Relaxed structures: R-3m Ba3V2O8(01-15) on I-42d CuInSe2(103)

1 cell of Ba3V2O8(01-15) on 1 of CuInSe2(103), with [2-1-10] along [010]; the film is strained by +0.6% and −4.4% in the plane and +1.8% along its normal. The learned potential PET-MAD placed the film on the substrate, for up to three pairs of terminations. DFT then relaxed up to 6 Å on each side of the interface, with the rest of the substrate held and the rest of the film rigid, and the same atoms of each slab alone.

The interface (18 Ba, 14 Cu, 14 In, 48 O, 28 Se and 12 V atoms), relaxed in r2SCAN+rVV10:
134
Lattice="5.7861 0 0 -2.893 10.4423 0 0 0 56" pbc="T T F"
Se 4.511 4.413 7.019
Se 4.524 0.731 7.814
Cu 2.993 5.796 7.883
Cu 3.323 2.751 8.229
In 0.45 9.316 8.958
Se 1.503 6.925 9.135
In -0.106 4.821 9.256
Se 1.427 2.701 9.661
Cu 5.545 0.83 9.967
Se -1.619 9.345 10.527
Cu 2.996 7.281 11.018
Se -1.421 5.368 11.47
In 2.863 3.25 11.755
Se 4.518 1.246 12.141
In 0 9.687 12.576
Se 1.446 7.532 12.881
Cu 0 5.668 13.381
Se 1.272 3.658 13.783
Cu 0 1.649 14.185
Se -1.446 10.227 14.684
In 2.893 8.072 14.989
Se -1.272 6.063 15.392
In 2.893 4.053 15.794
Se 4.34 1.898 16.099
Cu 2.893 0.034 16.598
Se 1.272 8.467 17
Cu 0 6.458 17.402
Se 1.446 4.593 17.902
In 0 2.439 18.207
Se 1.621 0.429 18.609
In 2.893 8.862 19.011
Se -1.446 6.707 19.316
Cu 2.893 4.843 19.816
Se 4.165 2.834 20.218
Cu 2.893 0.824 20.62
Se 1.446 9.402 21.119
In 0 7.248 21.424
Se 1.621 5.238 21.826
In 0 3.229 22.229
Se 1.446 1.074 22.534
Cu 2.893 9.652 23.033
Se -1.621 7.643 23.435
Cu 2.843 5.677 23.859
Se 4.285 3.783 24.279
In 2.92 1.578 24.611
Se 1.631 10.006 25.032
In -0.068 8.078 25.524
Se 1.42 5.916 25.792
Cu -0.006 4.014 26.118
Se 1.197 1.977 26.532
Cu -2.859 10.351 27.08
Se -1.407 8.534 27.733
In 2.967 6.379 27.835
Se -1.183 4.419 28.157
In 3.029 2.373 28.302
Se 4.181 0.187 28.794
O 2.306 6.279 29.914
O 1.836 2.798 30.121
O 2.98 8.765 30.921
O 4.511 2.963 30.954
Ba 0.347 4.857 31.248
V 2.872 7.141 31.323
Ba 0.04 8.949 31.258
V 2.95 2.644 31.449
Ba 0.107 0.854 31.456
O 2.878 1.03 31.993
O -1.396 6.699 31.97
O 1.632 6.917 32.479
O 2.427 3.68 32.681
O -0.084 2.162 33.646
O -1.463 9.631 33.603
O 1.498 9.67 33.588
O -0.058 4.94 34.078
V 2.899 9.495 34.55
Ba 2.906 5.318 34.591
Ba 0.018 7.562 34.73
Ba 2.904 1.174 34.75
V -0.012 3.379 34.805
O 2.891 7.912 35.184
O 1.399 3.201 35.775
O 4.372 3.207 35.776
O -0.009 0.153 35.855
O -0.008 9.166 36.779
O -1.413 6.119 36.853
O 1.397 6.122 36.852
O 2.888 1.351 37.454
V -0.008 5.919 37.822
Ba -0.008 1.737 37.891
Ba 2.885 3.966 38.033
Ba 2.887 8.075 37.96
V -0.007 10.227 38.104
O -0.006 4.352 38.47
O -1.414 10.029 39.071
O 1.399 10.023 39.071
O -0.009 6.975 39.15
O 1.48 2.499 40.149
O 4.29 2.502 40.148
O 2.885 5.545 40.075
O 2.888 8.173 40.749
V 2.885 2.299 41.117
Ba -0.008 8.559 41.186
Ba -0.008 0.345 41.329
Ba -0.006 4.454 41.256
V 2.886 6.607 41.399
O 2.887 0.732 41.765
O 2.884 3.355 42.446
O -1.494 6.403 42.366
O 1.479 6.409 42.367
O -0.008 1.925 43.37
O -1.496 9.324 43.444
O 1.48 9.321 43.444
O 0.014 4.592 44.029
Ba 2.887 4.977 44.429
V 2.882 9.146 44.408
Ba 2.883 0.836 44.578
V -0.011 3.016 44.67
Ba 0.007 7.199 44.672
O 2.862 7.578 45.092
O 1.393 2.837 45.647
O 4.351 2.833 45.596
O 2.841 10.299 45.65
O -1.372 5.586 46.647
O -0.253 8.93 46.557
O 1.435 5.779 47.053
O 2.971 1.122 47.448
Ba -0.011 1.232 47.817
Ba 2.855 3.652 47.756
V -0.092 5.439 47.801
Ba 3.141 7.775 47.807
V 0.007 9.904 47.951
O -0.05 3.819 48.423
O 1.495 9.598 48.69
O -1.365 9.801 48.918
O -0.512 6.53 48.973

The strained slab of R-3m Ba3V2O8(01-15) alone (18 Ba, 48 O and 12 V atoms), relaxed in r2SCAN+rVV10:
78
Lattice="5.7861 0 0 -2.893 10.4423 0 0 0 32" pbc="T T F"
O 1.533 2.737 6.701
O 2.43 5.966 6.661
O 4.396 2.914 6.909
O 2.816 8.694 7.2
V 2.911 2.615 7.658
Ba 0.006 0.846 7.798
Ba 0.237 4.751 7.81
V 2.812 7.077 7.825
Ba -0.016 8.864 7.853
O 2.971 0.951 8.161
O -1.448 6.763 8.593
O 1.525 6.923 8.973
O 2.67 3.582 9.061
O -0.043 2.233 9.956
O -1.495 9.688 9.963
O 1.465 9.688 10.008
O -0.021 4.95 10.526
Ba 2.902 5.322 10.941
V 2.888 9.506 10.942
Ba 2.892 1.247 11.031
V -0.005 3.38 11.205
Ba -0.007 7.552 11.18
O 2.912 7.928 11.579
O -0.003 0.151 12.246
O 1.405 3.199 12.167
O 4.378 3.205 12.167
O -1.407 6.117 13.245
O 1.403 6.12 13.244
O -0.002 9.163 13.171
O 2.894 1.349 13.845
V -0.002 5.917 14.214
Ba -0.002 1.735 14.282
Ba 2.891 3.964 14.425
Ba 2.893 8.073 14.352
V -0.001 10.225 14.495
O 0 4.35 14.861
O -0.003 6.973 15.542
O -1.408 10.027 15.463
O 1.405 10.021 15.462
O 1.486 2.497 16.541
O 4.296 2.5 16.54
O 2.891 5.543 16.466
O 2.894 8.171 17.141
V 2.891 2.296 17.509
Ba 0 4.452 17.648
Ba -0.002 8.557 17.578
Ba -0.002 0.343 17.72
V 2.892 6.605 17.791
O 2.893 0.729 18.157
O 2.89 3.353 18.837
O -1.488 6.401 18.758
O 1.485 6.407 18.759
O -0.002 1.923 19.762
O -1.49 9.322 19.835
O 1.486 9.319 19.836
O 0.02 4.59 20.421
Ba 2.893 4.975 20.821
V 2.888 9.144 20.8
Ba 2.889 0.834 20.969
V -0.005 3.014 21.061
Ba 0.013 7.197 21.064
O 2.868 7.576 21.484
O 1.398 2.834 22.039
O 4.357 2.831 21.987
O 2.847 10.297 22.042
O -0.247 8.928 22.949
O -1.366 5.584 23.039
O 1.441 5.777 23.445
O 2.977 1.12 23.84
Ba 2.861 3.65 24.147
Ba -0.005 1.23 24.209
V -0.086 5.437 24.193
Ba 3.146 7.773 24.199
V 0.013 9.902 24.343
O -0.044 3.817 24.814
O 1.5 9.596 25.081
O -1.359 9.799 25.309
O -0.506 6.528 25.365

The interface (18 Ba, 14 Cu, 14 In, 48 O, 28 Se and 12 V atoms), relaxed in r2SCAN+rVV10:
134
Lattice="5.7861 0 0 -2.893 10.4423 0 0 0 56" pbc="T T F"
Se 1.65 6.345 7.069
Se 1.608 2.144 7.892
In 0.486 4.49 8.127
Se -1.49 8.426 8.795
In 0.384 0.287 9.121
Cu 2.697 6.506 9.167
Se 4.181 4.542 9.685
Cu 2.765 2.543 9.967
Se 4.184 0.664 10.677
In -0.015 8.8 10.885
Se 1.637 6.852 11.332
In -0.037 4.88 11.738
Se 1.446 2.746 12.012
Cu -0.003 0.86 12.488
Se -1.621 9.291 12.931
Cu 2.893 7.282 13.333
Se -1.446 5.418 13.833
In 2.893 3.263 14.138
Se 4.514 1.254 14.54
In 0 9.687 14.942
Se 1.446 7.532 15.247
Cu 0 5.668 15.746
Se 1.272 3.658 16.149
Cu 0 1.649 16.551
Se -1.446 10.227 17.05
In 2.893 8.072 17.355
Se -1.272 6.063 17.757
In 2.893 4.053 18.159
Se 4.34 1.898 18.465
Cu 2.893 0.034 18.964
Se 1.272 8.467 19.366
Cu 0 6.458 19.768
Se 1.446 4.593 20.268
In 0 2.439 20.573
Se 1.621 0.429 20.975
In 2.893 8.862 21.377
Se -1.446 6.707 21.682
Cu 2.893 4.843 22.181
Se 4.165 2.834 22.583
Cu 2.893 0.824 22.986
Se 1.446 9.402 23.485
In 0 7.248 23.79
Se 1.643 5.267 24.201
In 0.002 3.267 24.571
Se 1.409 1.082 24.822
Cu 3.067 9.521 25.27
Se -1.537 7.576 25.956
Cu 2.734 5.676 26.309
Se 4.26 3.812 26.605
In 2.889 1.592 26.895
Se 1.615 10.009 27.147
Cu 0.376 4.002 27.933
In 0.218 7.984 27.942
Se 1.636 5.899 28.425
Cu 5.191 0.88 28.899
Se 1.365 2.081 28.896
O -0.099 8.466 30.071
O 4.066 0.982 30.438
O 2.77 8.628 30.512
O 4.23 3.86 30.81
V 1.264 8.367 31.197
Ba -1.656 6.485 31.33
Ba 1.297 4.152 31.366
Ba 1.477 0.044 31.474
V 4.202 2.295 31.512
O 1.277 6.762 31.782
O -0.151 2.087 32.441
O 2.834 2.164 32.546
O 0.988 9.344 32.561
O -0.217 4.997 33.548
O 2.765 5.007 33.542
O -1.674 8.002 33.483
O 1.264 0.24 34.146
V 4.165 4.797 34.509
Ba 4.173 0.607 34.565
Ba 1.268 6.962 34.615
Ba 1.272 2.858 34.739
V -1.629 9.1 34.781
O 4.168 3.217 35.144
O -0.22 8.921 35.743
O 2.753 8.927 35.743
O 4.158 5.873 35.822
O 1.266 4.443 36.747
O -0.139 1.397 36.821
O 2.671 1.4 36.82
O 1.269 7.071 37.422
V 1.266 1.196 37.79
Ba 4.16 3.352 37.928
Ba -1.627 7.457 37.858
Ba 1.266 9.686 38.001
V 1.266 5.505 38.072
O -1.625 10.072 38.437
O -0.14 5.307 39.039
O 2.673 5.301 39.038
O 1.265 2.253 39.118
O 4.159 0.823 40.042
O -0.139 8.219 40.117
O 2.671 8.222 40.116
O 4.162 3.451 40.717
V 1.266 8.019 41.085
Ba 1.266 3.837 41.154
Ba -1.626 10.175 41.224
Ba -1.627 6.066 41.296
V 4.16 1.885 41.367
O 1.267 6.452 41.733
O -0.22 1.681 42.334
O 2.753 1.687 42.335
O 1.265 9.075 42.413
O -1.628 7.645 43.338
O -0.222 4.602 43.411
O 2.754 4.599 43.412
O -1.605 10.312 43.997
Ba 4.161 0.255 44.397
V 4.156 4.424 44.376
Ba 1.264 6.556 44.545
Ba 1.281 2.477 44.64
V -1.63 8.736 44.637
O 4.136 2.856 45.06
O 4.115 5.577 45.618
O -0.227 8.557 45.615
O 2.732 8.553 45.563
O 1.021 4.208 46.525
O -0.098 0.864 46.615
O 2.709 1.056 47.021
O 1.352 6.842 47.416
Ba 1.236 9.373 47.723
V 1.182 0.717 47.769
Ba 4.414 3.053 47.775
Ba -1.63 6.952 47.785
V 1.281 5.182 47.919
O -1.669 9.539 48.39
O 2.768 4.876 48.657
O 0.761 1.808 48.941
O -0.091 5.078 48.886
